Relaxed point defects in ZnGaAlS4 (I-4)

Each is one defect in a periodic cell, named by the atoms that it adds and removes. Nearby atoms may have rearranged, and its site needn't be the most stable one. Unless it was free, the lattice is the bulk crystal's, which may come from another functional.

Zn in place of one S atom (Al8Ga8S31Zn9, charge +3, atomic moments summing to 0.4 μB), loosely relaxed in r2SCAN:
56
Lattice="-10.6228 0 0 0 -10.6228 0 -5.3114 -5.3114 10.3831" pbc="T T T"
Zn -5.33 -10.569 0.042
Al -7.965 -2.647 0.029
Zn -5.22 -5.426 0.09
Al -2.574 -2.726 0.068
S -9.198 -9.328 1.295
S -3.866 -9.312 1.318
S -6.685 -6.693 1.346
S -1.352 -6.673 1.296
S -9.184 -4.044 1.301
S -6.645 -1.369 1.317
S -3.907 -3.991 1.353
S -1.336 -1.363 1.352
Ga -10.575 -7.997 2.49
Ga -5.258 -8.002 2.548
Ga -10.575 -2.744 2.527
Ga -5.286 -2.676 2.614
S -9.271 -11.922 3.774
S -6.618 -9.383 3.793
S -11.934 -9.293 3.832
S -9.314 -6.619 3.825
S -3.971 -6.587 3.813
S -11.914 -4.079 3.823
S -3.985 -11.91 3.88
S -6.612 -4.045 3.871
Al -10.943 -10.96 4.817
Zn -7.629 -7.673 4.874
Zn -2.749 -8.016 5.137
Al -10.558 -5.292 5.137
Al -5.325 -10.633 5.184
Al -5.253 -5.306 5.165
Zn -7.952 -2.665 5.191
Zn -2.659 -2.728 5.158
S -11.848 -11.998 6.525
S -6.714 -11.824 6.507
S -4.037 -9.327 6.527
S -11.883 -6.659 6.472
S -6.499 -6.647 6.537
S -9.335 -4.017 6.522
S -3.983 -4.036 6.527
Ga -13.325 -10.711 7.707
Ga -7.872 -5.262 7.711
Zn -10.562 -8.011 7.843
Ga -8.038 -10.538 7.854
Ga -13.277 -5.31 7.85
S -11.909 -14.557 9.009
S -6.596 -14.566 9.018
S -14.582 -12.056 9.007
S -9.3 -12.038 9.029
S -6.611 -9.213 9.039
S -14.566 -6.752 9.02
S -11.952 -9.355 9.071
S -9.185 -6.67 9.082
Al -7.929 -13.297 10.338
Zn -5.29 -10.666 10.328
Al -13.246 -13.303 10.353
Zn -15.911 -5.35 10.354

Zn in place of one S atom (Al8Ga8S31Zn9, charge +1, atomic moments summing to 0.5 μB), loosely relaxed in r2SCAN:
56
Lattice="-10.6228 0 0 0 -10.6228 0 -5.3114 -5.3114 10.3831" pbc="T T T"
Zn -5.253 -5.402 0.034
Zn -10.573 -5.308 0.045
Al -2.59 -2.694 0.043
S -9.223 -9.326 1.301
S -3.897 -9.34 1.266
S -6.685 -6.703 1.333
S -1.365 -6.688 1.3
S -3.93 -3.976 1.343
S -6.654 -1.352 1.309
S -9.181 -3.924 1.369
S -1.371 -1.322 1.356
Ga -10.655 -8.047 2.527
Ga -5.27 -8.034 2.528
Ga -5.303 -2.663 2.608
Ga -10.576 -2.584 2.636
S -12.025 -9.388 3.754
S -6.622 -9.391 3.807
S -9.357 -6.637 3.812
S -4.006 -6.605 3.801
S -11.906 -4.029 3.829
S -4.026 -11.896 3.887
S -9.329 -11.789 3.95
S -6.626 -4.004 3.902
Zn -7.689 -7.702 4.88
Zn -2.677 -7.999 5.108
Zn -7.97 -13.203 5.231
Al -5.335 -10.625 5.233
Al -10.737 -10.502 5.244
Al -10.606 -5.308 5.151
Al -5.267 -5.302 5.159
Zn -2.641 -2.66 5.16
S -11.901 -11.968 6.531
S -4.01 -9.312 6.52
S -11.842 -6.701 6.479
S -6.522 -6.654 6.512
S -9.331 -4.042 6.503
S -3.967 -4.049 6.506
S -6.718 -11.778 6.574
Zn -10.11 -8.821 7.256
Ga -7.946 -5.34 7.74
Ga -13.309 -10.694 7.756
Ga -8.11 -10.385 7.84
Ga -13.235 -5.359 7.788
S -11.929 -14.58 9.009
S -6.636 -14.614 9.006
S -9.269 -12.028 9.042
S -11.911 -9.313 9.012
S -9.258 -6.82 8.96
S -14.554 -6.742 9.016
S -14.595 -12.025 9.064
S -6.568 -9.219 9.123
Al -7.939 -13.301 10.324
Zn -10.612 -5.351 10.325
Al -13.26 -13.318 10.355
Al -13.237 -7.965 10.374
Zn -15.915 -5.361 10.353

Zn in place of one S atom (Al8Ga8S31Zn9, charge -1, atomic moments summing to 0.5 μB), loosely relaxed in r2SCAN:
56
Lattice="-10.6228 0 0 0 -10.6228 0 -5.3114 -5.3114 10.3831" pbc="T T T"
Al -2.667 -8.016 0.034
Zn -5.271 -5.394 0.014
Al -2.578 -2.69 0.039
Zn -10.549 -5.334 0.115
S -9.243 -9.302 1.334
S -3.963 -9.344 1.348
S -6.702 -6.697 1.344
S -1.377 -6.69 1.34
S -3.947 -3.954 1.344
S -6.685 -1.347 1.306
S -9.157 -3.93 1.401
S -1.361 -1.328 1.372
Ga -10.65 -7.999 2.599
Ga -5.344 -8.022 2.615
Ga -5.332 -2.651 2.604
Ga -10.579 -2.612 2.642
S -12.109 -9.375 3.67
S -9.327 -6.533 3.745
S -4.036 -6.582 3.83
S -11.936 -4.024 3.842
S -4.058 -11.885 3.88
S -9.369 -11.821 3.942
S -6.675 -9.329 3.917
S -6.653 -3.979 3.905
Zn -2.672 -7.993 5.112
Al -10.61 -5.316 5.141
Al -10.808 -10.48 5.185
Zn -8.055 -7.89 5.209
Al -5.324 -5.294 5.174
Zn -2.702 -2.667 5.163
Zn -7.989 -13.177 5.272
Al -5.379 -10.628 5.251
S -11.965 -11.981 6.489
S -4.018 -9.319 6.517
S -11.883 -6.661 6.466
S -6.543 -6.611 6.515
S -9.343 -4.046 6.521
S -4.028 -4.027 6.52
S -6.653 -11.849 6.617
Zn -9.616 -9.045 6.717
Ga -13.287 -10.669 7.771
Ga -13.261 -5.343 7.76
Ga -7.938 -5.338 7.774
Ga -8.073 -10.39 7.911
S -11.955 -14.589 9.03
S -11.927 -9.3 9.026
S -9.234 -6.772 9.019
S -14.557 -6.724 9.032
S -6.657 -14.592 9.071
S -9.26 -12.079 9.123
S -14.582 -12.017 9.087
S -6.493 -9.237 9.219
Zn -10.6 -5.354 10.343
Al -13.269 -13.319 10.38
Al -13.241 -7.993 10.363
Zn -15.914 -5.347 10.373

Zn in place of one S atom (Al8Ga8S31Zn9, charge -3, atomic moments summing to 0.6 μB), loosely relaxed in r2SCAN:
56
Lattice="-10.6228 0 0 0 -10.6228 0 -5.3114 -5.3114 10.3831" pbc="T T T"
Al -7.906 -8 0.038
Al -2.668 -7.954 0.002
Zn -10.614 -5.319 0.04
Al -2.582 -2.684 0.036
Zn -10.562 -0.08 0.025
S -3.94 -9.263 1.348
S -1.358 -6.689 1.346
S -9.2 -3.97 1.347
S -3.948 -3.958 1.333
S -6.695 -1.353 1.271
S -9.213 -9.306 1.352
S -6.649 -6.646 1.379
S -1.353 -1.395 1.41
Ga -10.609 -8.016 2.617
Ga -5.356 -2.644 2.563
Ga -5.256 -7.93 2.66
Ga -10.614 -2.74 2.666
S -12.061 -9.434 3.638
S -9.227 -6.537 3.661
S -4.052 -11.872 3.798
S -6.687 -4.008 3.812
S -9.394 -11.924 3.908
S -6.597 -9.27 3.902
S -11.925 -4.14 3.945
S -3.955 -6.546 3.96
Zn -7.973 -13.223 5.224
Al -10.785 -10.617 5.222
Al -5.34 -10.623 5.2
Zn -13.127 -8.021 5.161
Al -10.523 -5.486 5.174
Al -5.308 -5.169 5.201
Zn -2.795 -2.729 5.155
Zn -7.967 -7.894 5.31
S -12.016 -12.09 6.477
S -6.71 -11.78 6.538
S -3.96 -9.359 6.495
Zn -9.778 -8.882 6.476
S -11.412 -7.098 6.47
S -6.455 -6.55 6.534
S -9.299 -4.095 6.505
S -4.346 -3.694 6.523
Ga -13.212 -5.296 7.408
Ga -8.189 -10.221 7.648
Ga -13.276 -10.73 7.775
Ga -7.89 -5.338 7.8
S -14.553 -6.668 9.033
S -6.639 -14.589 9.128
S -11.968 -14.529 9.068
S -14.58 -12.033 9.125
S -9.218 -11.993 9.056
S -11.982 -9.325 9.054
S -6.572 -9.224 9.137
S -9.207 -6.679 9.115
Al -13.316 -7.964 10.326
Zn -10.639 -15.872 10.35
Zn -10.577 -10.698 10.359

Zn in place of one Ga atom (Al8Ga7S32Zn9, charge -1), relaxed in r2SCAN:
56
Lattice="-10.6228 0 0 0 -10.6228 0 -5.3114 -5.3114 10.3831" pbc="T T T"
Zn -10.584 -10.59 0.011
Al -7.98 -7.997 0.005
Al -2.639 -7.933 0.007
Zn -0.038 -5.335 0.012
S -9.208 -9.295 1.315
S -3.941 -9.265 1.318
S -6.68 -6.665 1.318
S -1.407 -6.635 1.316
S -9.25 -3.956 1.32
S -3.934 -3.961 1.333
S -6.686 -1.348 1.329
S -1.369 -1.35 1.317
Zn -10.624 -7.97 2.594
Ga -5.311 -7.964 2.598
Ga -10.622 -2.652 2.597
Ga -5.312 -2.654 2.598
S -9.321 -11.898 3.868
S -4.003 -11.892 3.854
S -11.955 -9.38 3.871
S -6.621 -9.335 3.871
S -9.294 -6.553 3.868
S -4.003 -6.593 3.873
S -11.924 -4.032 3.864
S -6.626 -4.03 3.861
Zn -7.979 -13.274 5.197
Al -10.658 -10.608 5.183
Al -5.31 -10.616 5.193
Zn -13.253 -8.009 5.172
Zn -8.003 -7.929 5.173
Al -10.589 -5.326 5.181
Al -5.312 -5.312 5.193
Zn -13.27 -2.652 5.181
S -11.902 -11.944 6.54
S -6.589 -11.924 6.526
S -9.346 -9.318 6.517
S -4.041 -9.318 6.539
S -11.903 -6.616 6.513
S -6.585 -6.615 6.531
S -9.348 -3.99 6.542
S -4.028 -4.002 6.52
Ga -13.285 -10.633 7.794
Ga -7.976 -10.613 7.787
Ga -13.269 -5.315 7.784
Ga -7.962 -5.3 7.79
S -11.957 -14.548 9.028
S -9.288 -12.008 9.028
S -11.968 -9.243 9.047
S -6.657 -9.23 9.036
S -14.587 -6.695 9.037
S -9.276 -6.69 9.046
S -6.66 -14.553 9.055
S -14.59 -12.001 9.058
Zn -10.626 -15.924 10.368
Zn -10.615 -10.631 10.37
Al -13.28 -7.965 10.376
Al -7.963 -7.967 10.378

Zn in place of one Al atom (Al7Ga8S32Zn9, charge -1), relaxed in r2SCAN:
56
Lattice="-10.6228 0 0 0 -10.6228 0 -5.3114 -5.3114 10.3831" pbc="T T T"
Zn -10.63 -10.628 0.03
Al -7.985 -7.969 0.002
Al -2.642 -2.657 0.001
S -9.26 -9.26 1.346
S -3.947 -9.26 1.322
S -6.683 -6.66 1.316
S -1.381 -6.646 1.325
S -9.241 -3.978 1.325
S -3.936 -3.962 1.324
S -6.68 -1.366 1.318
S -1.369 -1.372 1.351
Ga -10.664 -7.97 2.631
Ga -5.317 -7.96 2.604
Ga -10.584 -2.657 2.633
Ga -5.312 -2.664 2.604
S -9.263 -11.913 3.813
S -11.985 -9.335 3.814
S -4.003 -11.905 3.855
S -6.626 -9.344 3.856
S -9.313 -6.587 3.865
S -4.005 -6.581 3.859
S -11.939 -4.038 3.865
S -6.625 -4.046 3.858
Zn -13.261 -13.257 5.221
Zn -10.624 -10.625 5.192
Al -5.313 -10.625 5.186
Zn -7.986 -7.986 5.219
Zn -2.641 -7.993 5.161
Al -10.627 -5.315 5.191
Al -5.312 -5.312 5.188
Zn -7.995 -2.641 5.16
S -6.597 -11.926 6.515
S -4.034 -9.326 6.521
S -11.913 -6.617 6.525
S -6.587 -6.608 6.527
S -9.34 -4.014 6.526
S -4.037 -4.015 6.525
S -11.918 -11.982 6.576
S -9.328 -9.268 6.569
Ga -13.28 -10.669 7.766
Ga -7.974 -10.586 7.764
Ga -13.287 -5.317 7.796
Ga -7.963 -5.307 7.797
S -9.269 -11.996 9.04
S -11.982 -9.252 9.033
S -11.979 -14.56 9.061
S -6.651 -14.554 9.064
S -14.614 -12.017 9.059
S -6.643 -9.238 9.058
S -14.601 -6.693 9.065
S -9.274 -6.685 9.063
Al -7.967 -13.263 10.38
Zn -10.621 -10.617 10.352
Zn -5.312 -10.624 10.38
Al -13.281 -7.987 10.375
Zn -10.626 -5.311 10.381

Ga in place of one S atom (Al8Ga9S31Zn8, charge +1), loosely relaxed in r2SCAN:
56
Lattice="-10.6228 0 0 0 -10.6228 0 -5.3114 -5.3114 10.3831" pbc="T T T"
Zn -5.231 -5.428 0.071
Zn -10.533 -5.3 0.083
Al -2.587 -2.663 0.057
S -9.22 -9.325 1.312
S -3.902 -9.332 1.274
S -1.351 -6.671 1.308
S -3.931 -3.956 1.35
S -6.643 -1.339 1.283
S -6.696 -6.699 1.351
S -9.115 -3.922 1.365
S -1.348 -1.314 1.371
Ga -10.66 -8.047 2.526
Ga -5.259 -8.016 2.535
Ga -5.326 -2.657 2.607
Ga -10.543 -2.594 2.614
S -12.137 -9.359 3.657
S -6.615 -9.38 3.802
S -9.376 -6.662 3.847
S -4.021 -6.574 3.816
S -11.885 -4.041 3.799
S -4.041 -11.899 3.884
S -9.367 -11.765 3.943
S -6.656 -3.967 3.929
Zn -7.646 -7.665 4.856
Al -10.924 -10.541 5.115
Zn -2.677 -7.97 5.115
Zn -2.68 -2.721 5.116
Al -5.338 -10.616 5.238
Al -10.611 -5.298 5.168
Al -5.293 -5.279 5.169
Zn -7.999 -13.152 5.267
S -11.951 -12.022 6.489
S -4.003 -9.312 6.519
S -11.867 -6.67 6.477
S -6.525 -6.643 6.525
S -9.335 -4.025 6.514
S -3.996 -4.034 6.517
S -6.725 -11.737 6.595
Ga -10.067 -9.211 7.112
Ga -13.317 -10.718 7.738
Ga -13.242 -5.343 7.78
Ga -7.953 -5.327 7.758
Ga -8.041 -10.354 7.98
S -11.938 -14.567 9.011
S -6.619 -14.605 9.012
S -11.855 -9.359 8.969
S -9.239 -6.788 8.985
S -14.543 -6.743 9.012
S -14.596 -12.02 9.075
S -9.24 -12.044 9.08
S -6.504 -9.184 9.185
Al -13.197 -7.959 10.341
Zn -10.587 -5.335 10.304
Al -13.262 -13.316 10.364
Al -7.916 -13.312 10.351
Zn -15.904 -5.362 10.352

Ga in place of one S atom (Al8Ga9S31Zn8, charge +3), loosely relaxed in r2SCAN:
56
Lattice="-10.6228 0 0 0 -10.6228 0 -5.3114 -5.3114 10.3831" pbc="T T T"
Zn -5.354 -10.615 0.003
Al -2.643 -8.038 0.028
Zn -10.548 -5.325 0.035
Al -2.631 -2.693 0.046
Al -7.941 -2.621 0.001
Zn -5.266 -5.355 0.063
S -9.213 -9.311 1.301
S -3.927 -9.345 1.337
S -6.693 -6.673 1.319
S -1.368 -6.667 1.307
S -9.168 -3.975 1.331
S -6.668 -1.349 1.339
S -1.364 -1.337 1.313
S -3.915 -3.984 1.353
Ga -10.593 -7.991 2.513
Ga -10.601 -2.674 2.539
Ga -5.307 -7.994 2.558
Ga -5.299 -2.66 2.615
S -9.291 -11.867 3.816
S -6.65 -9.372 3.835
S -11.976 -9.303 3.808
S -9.325 -6.599 3.824
S -4.004 -6.586 3.809
S -11.923 -4.042 3.81
S -3.981 -11.898 3.869
S -6.622 -4.04 3.865
Al -10.889 -10.831 4.938
Zn -7.712 -7.7 4.952
Zn -2.731 -7.971 5.141
Al -10.6 -5.283 5.133
Al -5.288 -10.599 5.175
Al -5.271 -5.298 5.172
Zn -8.012 -2.697 5.164
Zn -2.658 -2.703 5.164
S -11.867 -11.97 6.547
S -6.64 -11.905 6.461
S -4.03 -9.302 6.533
S -11.883 -6.648 6.477
S -9.363 -4.013 6.523
S -3.984 -4.032 6.527
S -6.527 -6.628 6.552
Ga -10.211 -8.42 7.281
Ga -7.937 -5.288 7.741
Ga -13.307 -10.66 7.752
Ga -13.268 -5.313 7.839
Ga -7.671 -10.874 8.106
S -6.65 -14.571 9.031
S -11.921 -14.548 9.011
S -14.592 -12.014 9.028
S -11.916 -9.277 9.022
S -6.587 -9.2 9.042
S -14.577 -6.73 9.019
S -9.275 -6.747 9.007
S -9.286 -12.053 9.051
Zn -15.912 -5.327 10.347
Al -13.262 -13.296 10.351

Ga in place of one S atom (Al8Ga9S31Zn8, charge +5), loosely relaxed in r2SCAN:
56
Lattice="-10.6228 0 0 0 -10.6228 0 -5.3114 -5.3114 10.3831" pbc="T T T"
Al -2.619 -8.063 0.029
Zn -10.533 -5.347 0.001
Zn -5.402 -10.499 0.104
Zn -5.135 -5.454 0.114
Al -2.571 -2.805 0.069
Al -8.024 -2.613 0.088
S -9.186 -9.322 1.295
S -6.662 -6.667 1.32
S -1.349 -6.673 1.288
S -6.652 -1.366 1.327
S -1.362 -1.388 1.304
S -3.876 -9.357 1.373
S -9.159 -4.062 1.353
S -3.887 -4.02 1.372
Ga -10.564 -7.991 2.485
Ga -10.603 -2.753 2.51
Ga -5.269 -7.994 2.553
Ga -5.276 -2.671 2.614
S -9.293 -11.916 3.731
S -3.95 -11.899 3.842
S -6.63 -9.391 3.78
S -11.938 -9.275 3.816
S -9.315 -6.619 3.831
S -3.967 -6.571 3.795
S -11.939 -4.083 3.816
S -6.61 -4.059 3.83
Al -11.017 -11.01 4.732
Zn -7.589 -7.641 4.826
Al -5.287 -10.619 5.138
Zn -2.811 -8.069 5.072
Al -10.528 -5.247 5.099
Zn -8.001 -2.698 5.11
Al -5.255 -5.294 5.151
Zn -2.666 -2.721 5.157
S -6.596 -11.966 6.416
S -11.822 -11.997 6.52
S -4.068 -9.301 6.531
S -11.969 -6.579 6.453
S -6.488 -6.649 6.529
S -9.363 -3.975 6.523
S -4.044 -3.972 6.525
Ga -13.342 -10.723 7.623
Ga -7.847 -5.214 7.623
Ga -13.395 -5.209 7.893
Ga -7.55 -11 8.132
Ga -10.906 -7.629 8.082
S -6.619 -14.593 9.035
S -11.919 -14.535 8.996
S -9.252 -12.097 9.02
S -14.551 -12.016 9.008
S -6.561 -9.23 8.992
S -14.59 -6.755 9.018
S -11.948 -9.317 9.074
S -9.191 -6.663 9.073
Al -13.243 -13.285 10.362
Zn -15.906 -5.347 10.371

Ga in place of one S atom (Al8Ga9S31Zn8, charge -1), loosely relaxed in r2SCAN:
56
Lattice="-10.6228 0 0 0 -10.6228 0 -5.3114 -5.3114 10.3831" pbc="T T T"
Al -7.964 -8.012 0.014
Zn -5.29 -5.385 0.017
Al -2.596 -2.685 0.03
Zn -10.599 -0.025 0.003
Al -2.658 -8.02 0.073
Zn -10.585 -5.341 0.119
S -6.701 -6.695 1.347
S -3.964 -3.943 1.338
S -6.696 -1.344 1.301
S -9.239 -9.307 1.361
S -3.966 -9.349 1.361
S -1.376 -6.701 1.383
S -9.17 -3.932 1.361
S -1.362 -1.339 1.36
Ga -10.626 -8.001 2.648
Ga -5.339 -8.013 2.622
Ga -10.586 -2.638 2.618
Ga -5.343 -2.635 2.601
S -12.086 -9.38 3.727
S -9.31 -6.466 3.708
S -4.021 -6.57 3.828
S -11.948 -4.027 3.832
S -9.387 -11.855 3.929
S -4.072 -11.864 3.871
S -6.68 -9.277 3.932
S -6.652 -3.986 3.886
Zn -2.681 -7.986 5.128
Al -10.608 -5.311 5.133
Zn -2.723 -2.666 5.128
Zn -7.993 -13.197 5.248
Al -10.849 -10.604 5.227
Al -5.396 -10.601 5.241
Al -5.295 -5.258 5.167
Zn -8.006 -7.724 5.256
S -12.023 -12.035 6.53
S -4.027 -9.323 6.531
Ga -9.381 -9.16 6.465
S -11.881 -6.652 6.462
S -6.481 -6.534 6.549
S -9.339 -4.041 6.521
S -4.013 -4.001 6.52
S -6.636 -11.885 6.595
Ga -13.257 -5.335 7.749
Ga -13.323 -10.683 7.798
Ga -7.929 -5.313 7.793
Ga -8.075 -10.512 7.911
S -11.963 -14.584 9.037
S -11.943 -9.307 9.025
S -14.568 -6.707 9.022
S -9.233 -6.749 9.029
S -6.648 -14.567 9.092
S -9.269 -12.097 9.149
S -14.612 -12.033 9.111
S -6.558 -9.279 9.194
Al -13.25 -7.982 10.344
Zn -10.604 -5.347 10.345

Ga in place of one S atom (Al8Ga9S31Zn8, charge -3), relaxed in r2SCAN:
56
Lattice="-10.6228 0 0 0 -10.6228 0 -5.3114 -5.3114 10.3831" pbc="T T T"
Al -2.64 -7.982 0.017
Zn -5.294 -5.388 0.046
Zn -10.617 -5.333 0.011
Al -2.595 -2.663 0.036
Al -7.905 -7.965 0.106
S -1.372 -6.672 1.335
S -9.202 -3.957 1.269
S -3.953 -3.935 1.349
S -1.297 -1.377 1.338
S -6.705 -1.346 1.263
S -9.232 -9.274 1.385
S -3.9 -9.277 1.367
S -6.653 -6.627 1.469
Ga -10.631 -2.789 2.61
Ga -5.379 -2.632 2.575
Ga -10.624 -7.966 2.652
Ga -5.202 -7.932 2.671
S -12.074 -9.44 3.623
S -9.384 -6.396 3.72
S -9.376 -11.997 3.834
S -4.102 -11.847 3.82
S -6.667 -4.019 3.839
S -6.582 -9.246 3.866
S -11.976 -4.109 3.916
S -3.907 -6.573 4.003
Al -10.76 -10.669 5.083
Zn -7.996 -7.792 5.131
Zn -2.803 -2.694 5.121
Zn -8.017 -13.276 5.239
Al -5.406 -10.61 5.226
Zn -13.131 -8.099 5.228
Al -5.282 -5.189 5.219
Al -10.77 -5.491 5.357
Ga -9.572 -9.025 6.306
S -12.003 -12.044 6.439
S -6.8 -11.771 6.537
S -4.016 -9.379 6.54
S -11.34 -7.365 6.532
S -6.508 -6.551 6.499
S -9.363 -4.094 6.547
S -4.253 -3.758 6.539
Ga -12.934 -5.115 7.323
Ga -13.281 -10.733 7.779
Ga -8.277 -10.313 7.835
Ga -7.916 -5.329 7.79
S -14.409 -6.558 8.916
S -6.629 -14.584 9.097
S -11.912 -14.434 9.148
S -14.569 -12.054 9.126
S -9.268 -12.039 9.125
S -11.987 -9.363 9.085
S -6.611 -9.24 9.129
S -9.216 -6.668 9.12
Al -13.306 -7.929 10.266
Zn -15.798 -5.369 10.328
Zn -10.627 -15.865 10.376

Ga in place of one S atom (Al8Ga9S31Zn8, charge +2, atomic moments summing to 0.5 μB), relaxed in r2SCAN:
56
Lattice="-10.6228 0 0 0 -10.6228 0 -5.3114 -5.3114 10.3831" pbc="T T T"
Zn -10.564 -5.314 0.039
Al -7.926 -2.625 0
Zn -5.236 -5.419 0.09
Al -2.597 -2.687 0.058
S -3.883 -9.353 1.264
S -9.218 -9.333 1.301
S -1.364 -6.681 1.294
S -6.648 -1.341 1.316
S -6.686 -6.708 1.351
S -3.922 -3.97 1.358
S -9.169 -3.933 1.355
S -1.372 -1.315 1.358
Ga -10.635 -8.035 2.505
Ga -5.244 -8.032 2.526
Ga -5.301 -2.653 2.619
Ga -10.583 -2.61 2.609
S -12.041 -9.347 3.749
S -6.614 -9.382 3.79
S -9.363 -6.633 3.812
S -3.996 -6.587 3.8
S -11.908 -4.035 3.825
S -4.017 -11.892 3.902
S -9.33 -11.795 3.92
S -6.628 -3.999 3.902
Zn -7.633 -7.642 4.815
Al -10.84 -10.615 5.119
Zn -2.701 -7.976 5.125
Zn -7.978 -13.219 5.223
Al -5.334 -10.606 5.223
Al -10.601 -5.301 5.15
Al -5.261 -5.289 5.161
Zn -2.649 -2.686 5.157
S -11.89 -11.977 6.545
S -4.019 -9.304 6.53
S -11.848 -6.695 6.484
S -6.515 -6.652 6.508
S -9.338 -4.029 6.508
S -3.967 -4.043 6.519
S -6.739 -11.761 6.557
Ga -10.164 -8.817 7.302
Ga -13.333 -10.7 7.748
Ga -7.942 -5.335 7.72
Ga -13.241 -5.348 7.804
Ga -8.035 -10.462 7.949
S -9.266 -6.834 8.944
S -11.923 -14.571 9.009
S -6.636 -14.616 8.996
S -11.904 -9.34 9.029
S -14.559 -6.741 9.015
S -14.596 -12.031 9.06
S -9.285 -12.042 9.055
S -6.557 -9.194 9.123
Al -7.927 -13.317 10.331
Zn -5.295 -5.355 10.349
Zn -10.62 -5.341 10.329
Al -13.256 -13.318 10.361

Ga in place of one S atom (Al8Ga9S31Zn8, charge +4, atomic moments summing to 0.6 μB), loosely relaxed in r2SCAN:
56
Lattice="-10.6228 0 0 0 -10.6228 0 -5.3114 -5.3114 10.3831" pbc="T T T"
Al -2.631 -8.051 0.026
Zn -10.538 -5.334 0.016
Al -7.969 -2.605 0.042
Zn -5.38 -10.559 0.059
Zn -5.214 -5.403 0.082
Al -2.603 -2.738 0.057
S -9.203 -9.314 1.304
S -6.678 -6.672 1.326
S -1.36 -6.667 1.292
S -9.15 -4.023 1.332
S -1.353 -1.368 1.316
S -6.661 -1.349 1.349
S -3.892 -9.352 1.356
S -3.904 -4.002 1.353
Ga -10.583 -7.988 2.497
Ga -5.277 -7.993 2.55
Ga -10.595 -2.734 2.516
Ga -5.284 -2.667 2.614
S -9.295 -11.905 3.766
S -6.634 -9.374 3.801
S -11.962 -9.275 3.821
S -9.332 -6.6 3.824
S -3.989 -6.571 3.802
S -11.938 -4.062 3.81
S -3.966 -11.897 3.857
S -6.611 -4.049 3.853
Al -10.999 -10.969 4.782
Zn -7.626 -7.632 4.848
Zn -2.771 -7.995 5.121
Al -10.577 -5.263 5.12
Zn -8.01 -2.707 5.14
Al -5.285 -10.601 5.156
Al -5.26 -5.292 5.17
Zn -2.671 -2.716 5.163
S -6.619 -11.934 6.43
S -11.843 -11.988 6.531
S -4.04 -9.303 6.534
S -11.942 -6.596 6.469
S -6.512 -6.638 6.54
S -9.366 -4.001 6.527
S -4.006 -4.007 6.537
Ga -10.521 -8.061 7.64
Ga -13.321 -10.696 7.696
Ga -7.896 -5.257 7.697
Ga -13.325 -5.267 7.885
Ga -7.592 -10.954 8.132
S -6.629 -14.576 9.031
S -11.919 -14.537 9.014
S -9.27 -12.073 9.034
S -14.578 -12.023 9.018
S -6.577 -9.213 9.018
S -14.588 -6.743 9.028
S -11.942 -9.306 9.056
S -9.242 -6.684 9.064
Al -13.255 -13.289 10.361
Zn -15.91 -5.334 10.362

Ga in place of one S atom (Al8Ga9S31Zn8, charge -2, atomic moments summing to 0.5 μB), loosely relaxed in r2SCAN:
56
Lattice="-10.6228 0 0 0 -10.6228 0 -5.3114 -5.3114 10.3831" pbc="T T T"
Al -7.962 -7.991 0.038
Al -2.67 -7.996 0.034
Al -2.597 -2.696 0.018
Zn -10.623 -0.018 0.024
Zn -10.612 -5.327 0.054
S -1.38 -6.686 1.342
S -3.954 -3.961 1.332
S -6.699 -1.337 1.307
S -9.244 -9.3 1.36
S -3.933 -9.327 1.363
S -6.676 -6.679 1.354
S -9.205 -3.969 1.362
S -1.371 -1.361 1.37
Ga -10.643 -7.984 2.635
Ga -5.297 -7.999 2.624
Ga -10.598 -2.672 2.624
Ga -5.329 -2.643 2.581
S -12.055 -9.385 3.728
S -9.319 -6.492 3.722
S -4.04 -11.888 3.847
S -9.384 -11.904 3.907
S -6.613 -9.297 3.905
S -3.997 -6.578 3.867
S -11.942 -4.048 3.867
S -6.627 -4.007 3.861
Zn -7.973 -13.211 5.224
Al -5.371 -10.641 5.227
Zn -2.642 -8.016 5.162
Al -10.602 -5.351 5.166
Al -5.295 -5.268 5.185
Zn -2.701 -2.661 5.156
Al -10.724 -10.552 5.255
Zn -8.035 -7.894 5.286
S -11.98 -12.019 6.512
S -4.033 -9.336 6.526
S -11.897 -6.647 6.527
S -6.485 -6.57 6.53
S -9.332 -4.043 6.515
S -4.05 -3.961 6.531
S -6.585 -11.942 6.57
Ga -9.61 -8.974 6.608
Ga -8.142 -10.456 7.718
Ga -13.29 -10.678 7.776
Ga -13.287 -5.306 7.752
Ga -7.924 -5.337 7.77
S -11.984 -14.572 9.057
S -6.658 -14.578 9.083
S -9.263 -12.076 9.109
S -14.583 -12.025 9.1
S -12.002 -9.298 9.078
S -6.595 -9.278 9.146
S -14.575 -6.683 9.054
S -9.22 -6.682 9.093
Zn -10.59 -10.69 10.362
Al -13.287 -7.982 10.382
Zn -10.606 -5.304 10.367
